Relaxed structures from a DFT study of one Ar atom in amorphous ZrO2

They can include metastable forms, forms that only their symmetry keeps from distorting, and reference structures, such as a clean host or a free molecule. Many lattices were held, and may come from another functional. Learned potentials proposed many of the starting structures, and made any amorphous part.

A cell of the film (72 O and 36 Zr atoms), relaxed in r2SCAN+rVV10:
108
Lattice="11.0391 -0.1077 0.1213 -0.1052 10.7822 0.0279 0.1221 0.0259 10.953" pbc="T T T"
Zr 2.396 5.252 0.233
O 8.138 1.585 0.538
Zr 7.889 3.705 0.478
O 10.966 1.457 0.616
O 2.501 3.333 0.594
O 5.772 2.843 0.745
O 6.057 0.029 0.977
O 8.939 8.228 0.977
O 0.722 5.459 1.337
Zr 5.478 6.185 1.318
Zr 10.687 7.283 1.55
O 1.916 10.082 1.521
Zr 1.663 1.442 1.625
O 9.55 3.509 1.633
Zr 7.302 9.248 1.598
O 3.833 1.213 1.715
O 3.442 6.198 1.74
Zr 4.048 9.824 1.663
O 7.21 5.173 1.77
O 5.466 8.258 1.839
Zr 9.491 1.453 2.199
Zr 5.868 1.573 2.384
O 1.358 7.709 2.426
O 9.569 6.082 2.704
O 8.335 10.533 2.713
O 0.108 0.602 2.906
O 1.513 3.025 2.984
Zr 10.781 4.374 3.031
O 7.609 2.283 3.068
O 10.372 8.738 3.176
O 3.427 8.738 3.341
O 7.552 8.13 3.37
O 5.397 10.37 3.386
O 5.669 6.318 3.464
Zr 2.588 6.542 3.575
Zr 1.229 9.459 3.61
Zr 7.879 6.144 3.909
O 10.127 2.62 3.971
O 3.612 4.671 4.06
O 4.857 1.912 4.157
O 0.88 5.56 4.19
Zr 5.406 8.264 4.197
O 2.184 0.722 4.265
Zr 2.994 2.785 4.475
Zr 9.002 9.475 4.524
O 6.836 4.442 4.716
O 9.381 4.86 4.835
Zr 8.255 3.006 4.907
O 1.556 7.881 5.03
O 9.06 0.796 5.115
Zr 0.255 1.384 5.066
O 3.924 6.949 5.126
O 6.87 9.579 5.282
O 0.018 10.027 5.319
Zr 5.42 0.269 5.385
O 9.169 7.47 5.379
Zr 5.102 5.239 5.513
O 6.473 6.983 5.688
Zr 10.846 6.297 5.835
O 1.53 2.878 5.879
O 6.742 1.746 6.032
O 4.45 9.229 6.102
O 4.073 3.503 6.286
O 1.674 5.75 6.635
O 8.967 2.963 6.81
Zr 2.8 7.586 6.768
O 8.859 9.602 6.831
O 4.367 0.839 7.042
Zr 7.18 8.335 7.045
Zr 8.436 0.9 7.159
O 10.697 0.948 7.191
O 0.665 7.896 7.312
O 6.298 4.497 7.429
O 4.07 5.97 7.494
Zr 2.4 4.112 7.579
O 10.127 5.504 7.647
Zr 5.442 2.505 7.702
Zr 10.722 9.628 7.653
O 6.652 10.367 7.865
Zr 8.446 4.336 8.243
O 7.686 6.674 8.238
O 5.526 8.066 8.311
O 2.754 9.081 8.302
Zr 4.628 9.924 8.411
O 7.264 2.228 8.596
O 1.162 2.989 8.62
O 3.997 3.34 8.903
Zr 5.667 5.996 8.915
O 9.803 8.289 8.93
Zr 0.15 6.692 8.997
O 9.125 0.533 9.067
O 0.524 10.585 9.181
O 1.836 5.56 9.292
O 5.216 0.97 9.465
Zr 10.847 1.72 9.5
O 9.47 3.355 9.702
O 7.21 4.712 9.861
Zr 7.258 0.607 10.041
Zr 8.373 7.532 10.12
Zr 1.964 9.71 10.278
O 7.521 9.46 10.41
O 2.534 0.994 10.512
O 4.546 5.415 10.55
O 9.825 6.153 10.546
O 0.978 7.937 10.595
O 3.991 9.468 10.563
Zr 4.102 2.285 10.664
O 6.466 7.065 10.666

A cell of the film with one added Ar (1 Ar, 72 O and 36 Zr atoms), relaxed in r2SCAN+rVV10:
109
Lattice="11.0391 -0.1077 0.1213 -0.1052 10.7822 0.0279 0.1221 0.0259 10.953" pbc="T T T"
Zr 2.385 5.218 0.231
O 8.154 1.599 0.519
Zr 7.837 3.703 0.517
O 10.977 1.482 0.628
O 2.498 3.306 0.588
O 5.748 2.865 0.8
O 6.071 0.049 1.015
O 8.934 8.262 0.959
O 0.7 5.477 1.304
Zr 5.441 6.195 1.323
Zr 10.675 7.3 1.524
O 1.913 10.062 1.517
O 9.539 3.539 1.615
Zr 7.284 9.256 1.625
O 3.831 1.213 1.73
Zr 1.664 1.432 1.664
O 3.413 6.178 1.748
Zr 4.048 9.823 1.697
O 7.198 5.207 1.8
O 5.459 8.249 1.837
Zr 9.476 1.484 2.184
Zr 5.853 1.575 2.417
O 1.342 7.702 2.423
O 9.556 6.109 2.683
O 8.308 10.561 2.721
O 0.047 0.602 2.888
O 7.601 2.334 3.027
O 1.492 3.07 2.951
Zr 10.771 4.411 3.002
O 10.35 8.725 3.171
O 7.551 8.129 3.384
O 3.418 8.713 3.357
O 5.409 10.343 3.411
O 5.636 6.325 3.47
Zr 2.586 6.557 3.586
Zr 1.202 9.454 3.587
O 10.121 2.666 3.947
Zr 7.835 6.128 3.858
O 2.156 0.768 4.07
O 3.61 4.677 4.06
O 4.844 1.877 4.194
O 0.871 5.576 4.191
Zr 5.401 8.255 4.246
Zr 2.986 2.803 4.433
Zr 8.996 9.525 4.506
O 6.798 4.427 4.681
O 9.351 4.908 4.814
Zr 8.249 3.034 4.897
Zr 0.21 1.42 5.009
O 1.528 7.898 5.048
O 9.035 0.868 5.069
O 3.919 6.934 5.151
O 6.871 9.533 5.329
O -0.031 10.066 5.255
Zr 5.49 0.243 5.415
Zr 5.103 5.227 5.529
O 9.14 7.527 5.494
O 6.508 6.951 5.694
O 1.511 2.904 5.819
Zr 10.84 6.327 5.825
O 6.769 1.769 6.027
O 4.408 9.233 6.102
O 4.05 3.476 6.293
O 1.642 5.782 6.672
O 8.872 9.716 6.728
O 8.961 3.03 6.79
Zr 2.814 7.594 6.788
Ar 2.146 0.229 6.859
Zr 7.423 8.23 7.043
O 4.568 0.79 7.125
Zr 8.451 0.954 7.162
O 10.62 1.006 7.167
O 6.285 4.482 7.4
O 0.693 7.985 7.379
O 4.06 5.961 7.508
Zr 2.391 4.107 7.569
O 10.143 5.515 7.627
Zr 5.472 2.517 7.726
Zr 10.671 9.676 7.656
O 6.762 10.319 7.928
Zr 8.449 4.349 8.262
O 7.713 6.506 8.271
O 5.688 8.013 8.274
O 2.914 8.913 8.432
Zr 4.782 9.831 8.479
O 7.3 2.219 8.59
O 1.201 2.917 8.583
O 9.574 8.279 8.717
O 4.004 3.33 8.916
Zr 5.671 5.956 8.908
Zr 0.16 6.684 8.963
O 9.161 0.503 9.075
O 0.499 10.542 9.221
O 1.782 5.508 9.299
O 5.267 0.954 9.516
Zr 10.839 1.733 9.531
O 9.497 3.368 9.703
O 7.143 4.615 9.875
Zr 7.291 0.594 10.041
Zr 8.344 7.549 10.123
Zr 2.002 9.684 10.272
O 7.464 9.445 10.447
O 2.549 0.96 10.51
O 4.513 5.441 10.548
O 9.825 6.2 10.517
O 0.929 7.958 10.559
O 4.05 9.463 10.62
Zr 4.107 2.249 10.671
O 6.474 7.016 10.659

A cell of the film with one added Ar (1 Ar, 72 O and 36 Zr atoms), relaxed in r2SCAN+rVV10:
109
Lattice="11.0391 -0.1077 0.1213 -0.1052 10.7822 0.0279 0.1221 0.0259 10.953" pbc="T T T"
Zr 2.396 5.262 0.222
O 8.168 1.573 0.534
O -0.005 1.815 0.502
Zr 7.88 3.697 0.47
Ar 10.19 9.925 0.509
O 2.542 3.352 0.61
O 5.802 2.831 0.732
O 6.06 0.012 0.954
O 8.661 7.845 1.123
O 0.713 5.437 1.341
Zr 5.474 6.184 1.294
Zr 10.641 7.206 1.532
O 1.931 10.094 1.521
Zr 1.682 1.476 1.624
Zr 7.264 9.21 1.639
O 3.854 1.223 1.719
O 9.491 3.543 1.685
O 3.438 6.216 1.722
Zr 4.036 9.829 1.664
O 7.197 5.175 1.76
O 5.444 8.246 1.843
Zr 9.48 1.481 2.205
Zr 5.886 1.553 2.367
O 1.309 7.696 2.407
O 8.312 10.534 2.72
O 9.605 6.056 2.778
O 0.106 0.615 2.869
O 1.523 3.042 2.992
O 7.609 2.274 3.082
Zr 10.804 4.352 3.053
O 10.329 8.726 3.17
O 3.402 8.727 3.325
O 5.397 10.352 3.371
O 5.664 6.315 3.46
O 7.508 8.15 3.453
Zr 2.572 6.546 3.554
Zr 1.202 9.451 3.582
Zr 7.859 6.142 3.908
O 10.13 2.618 3.986
O 3.607 4.673 4.05
O 4.872 1.91 4.142
O 0.884 5.553 4.205
Zr 5.383 8.259 4.217
O 2.184 0.73 4.256
Zr 3.007 2.784 4.471
Zr 8.982 9.492 4.529
O 6.829 4.438 4.712
Zr 8.254 3.008 4.919
O 9.366 4.861 4.878
O 1.538 7.884 5.009
O 9.045 0.807 5.112
Zr 0.263 1.385 5.063
O 3.905 6.938 5.11
O 6.832 9.6 5.333
O 0.012 10.037 5.3
Zr 5.398 0.275 5.367
O 9.129 7.483 5.421
Zr 5.096 5.236 5.5
O 6.453 6.973 5.698
Zr 10.824 6.307 5.828
O 1.545 2.888 5.871
O 6.737 1.732 6.052
O 4.389 9.24 6.063
O 4.093 3.492 6.273
O 1.647 5.778 6.651
Zr 2.792 7.606 6.739
O 8.955 2.97 6.822
O 8.862 9.624 6.822
Zr 7.23 8.311 7.039
O 4.386 0.821 7.055
Zr 8.446 0.908 7.173
O 10.685 0.975 7.161
O 0.656 7.937 7.296
O 6.306 4.487 7.442
O 4.057 5.954 7.471
Zr 2.423 4.134 7.551
O 10.124 5.524 7.647
Zr 5.461 2.493 7.711
Zr 10.72 9.653 7.656
O 6.702 10.34 7.959
Zr 8.449 4.362 8.234
O 7.695 6.646 8.225
O 5.536 8.055 8.25
O 2.792 9.033 8.31
Zr 4.647 9.915 8.401
O 7.275 2.226 8.629
O 1.178 3.023 8.596
O 4.002 3.33 8.888
Zr 5.648 5.994 8.896
Zr 0.19 6.712 8.975
O 9.8 8.313 8.977
O 9.175 0.538 9.074
O 0.658 10.653 9.062
O 1.853 5.549 9.28
O 5.23 0.961 9.47
Zr 10.874 1.792 9.501
O 9.477 3.378 9.7
O 7.248 4.776 9.878
Zr 7.274 0.566 10.039
Zr 8.343 7.462 10.128
Zr 1.994 9.701 10.251
O 2.552 1.001 10.526
O 4.548 5.375 10.543
O 9.89 6.157 10.535
O 7.633 9.436 10.479
O 6.382 7.097 10.607
O 1.051 7.898 10.576
O 4.004 9.473 10.553
Zr 4.116 2.292 10.657

A cell of the film with one added Ar (1 Ar, 72 O and 36 Zr atoms), relaxed in r2SCAN+rVV10:
109
Lattice="11.0391 -0.1077 0.1213 -0.1052 10.7822 0.0279 0.1221 0.0259 10.953" pbc="T T T"
Zr 2.462 5.205 0.3
O 11.007 1.308 0.485
O 8.601 0.045 0.58
O 8.076 2.484 0.626
O 2.467 3.276 0.608
Zr 8.82 4.346 0.6
O 5.583 2.636 0.653
O 8.815 8.053 0.781
O 6.121 0.059 0.981
Zr 5.561 6.228 1.236
Zr 10.722 7.229 1.52
O 1.882 10.043 1.49
Zr 1.594 1.408 1.586
O 0.941 5.456 1.57
Zr 4.071 9.814 1.628
O 3.747 1.131 1.715
O 10.116 3.286 1.687
O 7.315 5.25 1.738
O 3.549 6.279 1.685
Zr 7.502 9.339 1.663
O 5.583 8.309 1.785
Zr 9.403 1.28 1.98
Zr 5.773 1.615 2.406
O 1.347 7.729 2.413
O 9.598 5.812 2.477
O 0.078 0.582 2.857
O 1.556 2.954 3.033
O 8.312 10.503 3.029
O 7.606 2.143 3.096
O 10.322 8.675 3.091
Zr 10.938 4.244 3.246
O 3.452 8.684 3.25
O 7.622 8.04 3.318
O 5.694 6.267 3.379
O 5.352 10.397 3.382
Zr 2.592 6.533 3.485
Zr 1.175 9.461 3.578
Zr 7.897 6.07 3.803
O 3.618 4.613 4.005
O 10.148 2.55 4.131
Zr 5.42 8.232 4.068
O 4.828 1.9 4.197
O 0.984 5.536 4.338
O 2.111 0.647 4.361
Zr 2.974 2.722 4.516
Zr 8.992 9.41 4.598
O 6.871 4.42 4.689
O 9.432 4.853 4.803
Zr 8.255 2.909 4.884
O 3.913 6.907 5.043
O 1.583 7.887 5
Zr 0.21 1.317 5.139
O 6.857 9.494 5.155
O 9.03 0.724 5.266
O 9.21 7.418 5.338
Zr 5.423 0.223 5.414
Zr 5.097 5.218 5.423
O 10.96 9.836 5.438
O 6.426 6.95 5.598
O 1.498 2.883 5.902
Zr 10.82 6.292 5.853
O 6.706 1.823 6.038
O 4.371 9.204 5.984
O 4.067 3.531 6.277
Zr 2.852 7.678 6.684
O 8.996 2.881 6.798
O 1.517 5.817 6.918
Zr 6.938 8.367 6.947
O 4.246 0.887 6.996
O 8.718 9.52 6.995
Zr 8.326 0.875 7.205
O 10.704 0.838 7.28
O 0.681 7.955 7.282
O 4.025 5.985 7.425
O 6.38 10.436 7.432
O 6.287 4.539 7.486
Zr 2.407 4.079 7.582
Zr 5.407 2.529 7.67
O 10.022 5.553 7.685
Zr 10.619 9.521 7.701
O 7.542 6.812 8.135
Zr 8.47 4.23 8.21
O 5.304 8.108 8.226
O 2.699 9.152 8.258
Zr 4.522 10.047 8.41
O 7.224 2.428 8.639
O 1.284 2.866 8.596
Zr 5.602 6.048 8.839
O 3.987 3.355 8.879
Zr 0.35 6.602 8.854
O 9.843 8.07 9.009
O 8.958 0.725 9.115
O 0.378 10.42 9.253
O 5.294 1.008 9.414
Zr 10.899 1.632 9.408
O 1.898 5.409 9.385
O 9.707 3.392 9.596
Ar 7.175 9.451 9.75
O 7.66 5.019 9.946
Zr 8.441 7.055 10.014
Zr 1.92 9.654 10.286
O 2.499 0.903 10.409
Zr 7.325 1.276 10.41
O 4.641 5.363 10.531
O 3.985 9.482 10.529
Zr 4.014 2.217 10.593
O 6.447 7.149 10.55
O 1.041 7.804 10.582
O 10.091 5.941 10.652

A cell of the film with one added Ar (1 Ar, 72 O and 36 Zr atoms), relaxed in r2SCAN+rVV10:
109
Lattice="11.0391 -0.1077 0.1213 -0.1052 10.7822 0.0279 0.1221 0.0259 10.953" pbc="T T T"
Zr 2.32 5.341 0.202
Zr 8.476 4.123 0.372
O 10.902 1.495 0.497
O 7.528 2.341 0.511
O 2.274 3.381 0.458
Ar 10.558 9.59 0.478
O 8.473 -0.031 0.592
O 6.029 0.084 0.912
O 8.581 7.989 0.908
O 5.106 3.274 1.002
Zr 5.485 6.211 1.178
O 0.726 5.424 1.439
Zr 10.632 7.16 1.548
O 1.949 10.053 1.534
Zr 1.562 1.398 1.557
O 7.325 5.363 1.645
O 3.756 1.191 1.674
O 9.686 3.348 1.73
O 3.476 6.167 1.701
Zr 7.313 9.347 1.744
Zr 4.05 9.856 1.686
O 5.488 8.243 1.777
Zr 9.312 1.273 2.005
Zr 5.79 1.843 2.16
O 1.294 7.681 2.363
O 9.576 5.984 2.702
O 11.045 0.471 2.915
O 1.494 2.983 2.929
O 8.278 10.489 3.049
O 7.593 2.123 3.075
Zr 10.831 4.262 3.152
O 3.392 8.633 3.243
O 10.31 8.636 3.212
O 5.393 10.287 3.328
O 5.649 6.244 3.362
Zr 2.571 6.514 3.493
O 7.513 8.115 3.463
Zr 1.187 9.417 3.572
Zr 7.802 6.088 3.816
O 3.557 4.627 4.027
O 4.849 1.905 4.059
O 10.123 2.567 4.082
Zr 5.355 8.216 4.147
O 2.122 0.666 4.229
O 0.904 5.526 4.238
Zr 2.972 2.731 4.381
O 6.815 4.36 4.625
Zr 8.999 9.44 4.619
O 9.353 4.851 4.841
Zr 8.227 2.886 4.862
O 3.896 6.867 5.048
O 1.53 7.864 4.994
Zr 0.216 1.345 5.077
O 9.044 0.76 5.223
Zr 5.328 0.25 5.26
O -0.023 9.983 5.321
Zr 5.084 5.168 5.418
O 6.738 9.581 5.412
O 9.1 7.468 5.515
O 6.43 6.903 5.62
O 1.517 2.878 5.793
Zr 10.782 6.271 5.8
O 4.197 9.241 5.79
O 6.705 1.653 6.064
O 4.088 3.406 6.228
Zr 2.867 7.707 6.658
O 8.958 2.922 6.77
O 1.497 5.815 6.776
O 8.798 9.607 6.889
Zr 7.212 8.251 6.995
O 4.479 0.696 7.125
Zr 8.422 0.891 7.215
O 10.688 0.92 7.206
O 6.28 4.471 7.401
O 4 5.919 7.372
O 0.725 7.988 7.357
Zr 2.425 4.113 7.47
O 10.034 5.518 7.633
Zr 5.425 2.472 7.714
Zr 10.664 9.571 7.67
O 5.414 8.048 8.031
Zr 8.386 4.308 8.117
O 7.64 6.623 8.104
O 2.892 9.043 8.318
O 6.804 10.228 8.367
O 1.318 2.867 8.48
O 7.296 2.311 8.581
Zr 4.739 9.97 8.573
O 4.009 3.408 8.848
Zr 5.579 6.041 8.772
Zr 0.292 6.587 8.84
O 9.762 8.164 9.032
O 0.673 10.527 9.017
O 9.174 0.589 9.115
O 1.792 5.326 9.245
Zr 10.997 1.674 9.392
O 5.257 1.13 9.537
O 9.585 3.382 9.578
O 7.372 4.979 9.866
Zr 7.358 0.854 10.143
Zr 8.357 7.121 10.079
Zr 2.03 9.58 10.204
O 4.469 5.609 10.404
O 2.439 0.937 10.475
O 6.381 7.304 10.459
O 1.238 7.624 10.501
Zr 3.926 2.369 10.63
O 9.932 5.939 10.636
O 4.043 9.522 10.556

A cell of the film (72 O and 36 Zr atoms), relaxed in r2SCAN+rVV10:
108
Lattice="11.0391 -0.1077 0.1213 -0.1052 10.7822 0.0279 0.1221 0.0259 10.953" pbc="T T T"
Zr 2.408 5.246 0.276
Zr 8.521 4.136 0.443
O 10.919 1.369 0.481
O 7.632 2.275 0.516
O 2.304 3.307 0.495
O 8.468 10.648 0.488
O 8.811 8.047 0.832
O 6.074 0.027 0.892
O 5.162 3.127 1.002
Zr 5.527 6.24 1.256
O 0.786 5.431 1.42
Zr 10.674 7.231 1.548
O 1.848 10.023 1.491
O 3.739 1.109 1.647
Zr 1.545 1.391 1.58
Zr 7.405 9.264 1.628
O 9.764 3.282 1.728
O 7.327 5.318 1.662
O 3.503 6.19 1.745
Zr 4.037 9.825 1.665
Zr 9.313 1.184 1.888
O 5.499 8.279 1.852
Zr 5.826 1.736 2.221
O 1.329 7.661 2.448
O 9.601 5.944 2.651
O 11.033 0.528 2.938
O 1.553 2.995 2.947
O 8.25 10.471 2.958
O 7.633 2.128 3.084
Zr 10.87 4.275 3.143
O 10.332 8.73 3.065
O 3.41 8.699 3.312
O 5.333 10.376 3.346
O 5.686 6.267 3.416
O 7.562 8.097 3.385
Zr 2.614 6.54 3.564
Zr 1.187 9.416 3.591
Zr 7.912 6.112 3.891
O 4.856 1.957 4.064
O 3.592 4.672 4.084
Zr 5.423 8.254 4.134
O 2.128 0.652 4.223
O 10.226 2.633 4.201
O 0.94 5.52 4.257
Zr 2.993 2.766 4.417
Zr 8.999 9.426 4.571
O 6.883 4.403 4.693
Zr 8.291 2.896 4.853
O 9.4 4.841 4.857
Zr 0.245 1.319 5.096
O 3.947 6.955 5.113
O 1.587 7.871 5.053
O 9.086 0.735 5.199
Zr 5.393 0.305 5.277
O 9.269 7.411 5.267
O 6.878 9.665 5.269
Zr 5.133 5.221 5.45
O 10.996 9.831 5.412
O 6.473 6.981 5.633
Zr 10.82 6.236 5.838
O 1.587 2.83 5.867
O 6.727 1.694 6.05
O 4.586 9.221 6.076
O 4.131 3.466 6.256
O 8.999 2.848 6.786
O 1.602 5.769 6.77
Zr 2.828 7.596 6.768
O 8.763 9.493 6.905
O 4.381 0.821 7.044
Zr 6.884 8.448 7.028
Zr 8.393 0.823 7.158
O 10.747 0.825 7.231
O 0.653 7.873 7.341
O 4.059 5.907 7.415
Zr 2.455 4.088 7.529
O 6.33 4.51 7.454
Zr 5.419 2.51 7.711
O 10.028 5.49 7.68
Zr 10.626 9.493 7.697
O 7.537 6.894 8.141
Zr 8.436 4.2 8.153
O 6.653 10.315 8.155
O 5.243 8.066 8.285
O 2.704 9.137 8.262
Zr 4.554 10.026 8.495
O 7.272 2.318 8.591
O 1.225 2.966 8.551
Zr 5.625 6.067 8.836
O 4.002 3.393 8.894
Zr 0.239 6.58 8.941
O 9.093 0.588 9.045
O 9.801 8.105 9.044
O 0.409 10.427 9.224
O 1.898 5.506 9.326
Zr 10.967 1.612 9.383
O 5.234 1.091 9.5
O 9.573 3.313 9.619
O 7.464 5.045 9.85
Zr 7.352 0.858 10.137
Zr 8.38 7.105 10.061
Zr 1.906 9.641 10.292
O 2.404 0.944 10.415
O 4.588 5.57 10.492
O 3.954 9.513 10.543
O 9.937 5.872 10.645
O 6.473 7.382 10.627
O 0.987 7.809 10.595
Zr 3.959 2.284 10.653

A cell of the film with one added Ar (1 Ar, 72 O and 36 Zr atoms), relaxed in r2SCAN+rVV10:
109
Lattice="11.2034 0.2248 0.1488 0.2225 10.8164 -0.2101 0.1479 -0.2102 11.0925" pbc="T T T"
Zr 3.071 7.897 0.072
O 2.476 1.549 0.399
O 1.177 3.806 0.377
Zr 0.258 2.039 0.524
Zr 3.277 3.735 0.499
O 5.347 4.401 0.505
O 9.267 0.951 0.735
Ar 5.181 1.361 0.698
Zr 0.665 5.752 0.695
O 6.865 7.341 0.685
O 6.86 9.931 0.727
Zr 8.448 3.26 0.901
O 9.697 5.428 0.884
O 2.779 5.49 1.372
O 10.804 9.919 1.438
O 1.591 7.637 1.618
O 4.407 7.548 1.71
Zr 5.812 5.854 1.759
O 9.134 7.825 1.895
O 10.074 2.881 2.073
O 7.549 4.657 2.122
Zr 3.046 1.042 2.397
O 0.819 1.087 2.442
O 3.607 3.061 2.439
Zr 7.339 8.809 2.36
Zr 9.671 0.786 2.746
O 7.734 1.831 2.671
O 11.193 6.22 2.802
Zr 11.077 8.468 2.811
O 2.94 9.976 2.785
Zr 9.011 5.926 2.891
Zr 2.869 6.786 3.136
O 7.1 6.841 3.214
O 5.004 0.484 3.302
O 4.71 5.518 3.446
O 8.408 10.264 3.403
O 10.915 10.16 3.932
O 6.173 8.895 4.108
O 2.142 5.136 4.241
Zr 4.324 9.787 4.244
Zr 6.73 1.24 4.261
O 2.645 1.669 4.336
O 1.284 7.689 4.291
O 9.797 7.719 4.378
Zr 3.641 3.689 4.515
O 9.712 4.929 4.532
Zr 0.852 0.586 4.57
O 10.22 1.78 4.598
O 3.89 7.789 4.61
O 5.461 2.841 4.765
Zr 0.26 5.827 4.848
Zr 5.745 6.862 4.902
O 7.806 2.671 5.416
Zr 9.268 9.52 5.444
O 2.508 10.118 5.384
O 7.213 5.629 5.595
Zr 9.682 3.307 5.811
O 4.645 5.146 5.95
O 4.786 0.219 6.013
O 7.482 0.064 6.077
O 0.282 4.14 6.097
Zr 6.41 3.9 6.346
O 0.973 1.508 6.371
O 3.259 2.92 6.495
Zr 1.476 8.621 6.537
O 10.938 10.243 6.459
O 0.448 6.801 6.592
O 8.569 8.197 6.691
Zr 2.973 0.89 6.898
O 5.8 7.406 6.894
O 8.472 4.426 7.304
Zr 7.837 6.554 7.471
O 2.972 7.795 7.487
Zr 6.091 0.336 7.609
Zr 1.583 3.509 7.559
O 10.108 2.52 7.768
O 2.462 5.285 7.81
Zr 4.26 6.285 7.838
O 1.994 10.291 7.815
O 6.319 2.303 7.872
O 6.033 4.979 8.181
Zr 11.12 0.806 8.262
O 4.183 0.407 8.518
O 0.369 8.453 8.472
Zr 0.712 6.445 8.65
O 1.825 1.828 8.674
O 9.647 6.244 8.807
Zr 9.607 4.1 9.041
O 0.358 4.413 9.016
O 6.794 10.059 9.037
O 9.715 10.816 9.005
O 7.346 7.225 9.274
Zr 6.107 3.564 9.649
O 4.129 3.322 9.717
O 4.687 6.998 9.798
Zr 2.663 -0.097 9.904
O 0.503 0.316 10.185
O 2.086 6.276 10.218
O 7.988 4.566 10.282
Zr 6.143 8.471 10.295
Zr 10.995 9.445 10.447
O 7.39 2.044 10.498
O 9.015 8.851 10.52
O 1.923 9.087 10.546
Zr 8.021 0.049 10.559
O 10.123 2.846 10.555
O 4.352 9.469 10.582
Zr 8.903 6.802 10.742
O 10.994 7.237 10.805

A cell of the film with one added Ar (1 Ar, 72 O and 36 Zr atoms), relaxed in r2SCAN+rVV10:
109
Lattice="11.2034 0.2248 0.1488 0.2225 10.8164 -0.2101 0.1479 -0.2102 11.0925" pbc="T T T"
Zr 3.063 7.996 0.11
O 1.18 3.781 0.292
O 2.59 1.537 0.388
O 5.236 4.561 0.438
Zr 0.255 2.022 0.481
Zr 3.271 3.708 0.544
O 9.273 0.913 0.701
Zr 0.676 5.743 0.709
O 6.855 7.394 0.696
O 6.818 10.005 0.724
Zr 8.408 3.243 0.898
O 9.706 5.452 0.878
O 10.79 9.883 1.412
O 2.626 5.36 1.61
O 1.593 7.65 1.621
O 4.381 7.502 1.707
Zr 5.817 5.89 1.764
O 9.119 7.841 1.897
O 10.061 2.841 2.017
O 7.538 4.668 2.1
Zr 3.23 0.939 2.312
O 0.813 0.959 2.342
O 3.763 2.969 2.395
Zr 7.323 8.844 2.353
Zr 9.687 0.771 2.717
O 7.771 1.849 2.683
O 3.036 9.88 2.697
O 11.178 6.258 2.819
Zr 11.061 8.467 2.798
Zr 9.003 5.941 2.895
O 5.104 0.429 3.175
Zr 2.856 6.817 3.176
O 7.111 6.858 3.226
Ar 0.911 3.457 3.312
O 8.412 10.268 3.387
O 4.735 5.526 3.461
O 10.914 10.156 3.92
O 6.183 8.895 4.115
Zr 6.753 1.257 4.248
Zr 4.341 9.788 4.23
O 2.774 1.492 4.264
O 1.255 7.742 4.316
O 9.777 7.726 4.391
Zr 0.89 0.562 4.479
Zr 3.701 3.733 4.508
O 9.683 4.948 4.544
O 2.274 5.332 4.496
O 10.222 1.766 4.566
O 3.906 7.814 4.665
O 5.479 2.848 4.786
Zr 0.251 5.873 4.886
Zr 5.755 6.862 4.915
O 7.817 2.683 5.428
Zr 9.254 9.519 5.429
O 2.502 10.08 5.351
O 7.223 5.664 5.651
Zr 9.695 3.298 5.8
O 7.485 0.078 6.045
O 4.806 0.256 5.952
O 4.694 5.135 5.958
O 0.268 4.163 6.093
O 0.97 1.486 6.283
O 3.211 2.927 6.402
Zr 6.435 3.912 6.389
Zr 1.427 8.63 6.524
O 10.912 10.214 6.458
O 0.404 6.795 6.628
O 8.53 8.231 6.706
Zr 2.957 0.892 6.823
O 5.751 7.435 6.913
O 8.464 4.414 7.325
Zr 1.56 3.52 7.542
Zr 7.865 6.578 7.507
Zr 6.096 0.319 7.578
O 2.75 7.676 7.665
O 10.179 2.564 7.761
O 1.981 10.292 7.77
O 6.362 2.268 7.901
O 2.565 5.196 7.885
Zr 4.289 6.303 7.865
Zr 11.1 0.796 8.23
O 5.967 4.94 8.235
O 4.176 0.348 8.437
O 0.292 8.478 8.457
O 1.838 1.824 8.609
Zr 0.894 6.52 8.688
O 9.583 6.258 8.834
Zr 9.619 4.133 9.044
O 0.367 4.506 8.985
O 6.795 10.051 9.011
O 9.454 0.059 9.209
O 7.304 7.213 9.3
Zr 6.06 3.485 9.696
O 4.142 3.09 9.797
O 4.654 7.126 9.784
Zr 2.692 -0.063 9.863
O 0.52 0.336 10.148
O 7.969 4.452 10.292
O 2.188 6.231 10.325
Zr 6.135 8.516 10.294
Zr 10.961 9.479 10.421
O 10.084 2.822 10.529
O 8.985 8.865 10.524
O 1.917 9.101 10.463
Zr 7.955 0.07 10.596
Zr 8.913 6.838 10.744
O 4.356 9.577 10.673
O 7.135 1.968 10.762
O 11.038 7.254 10.782
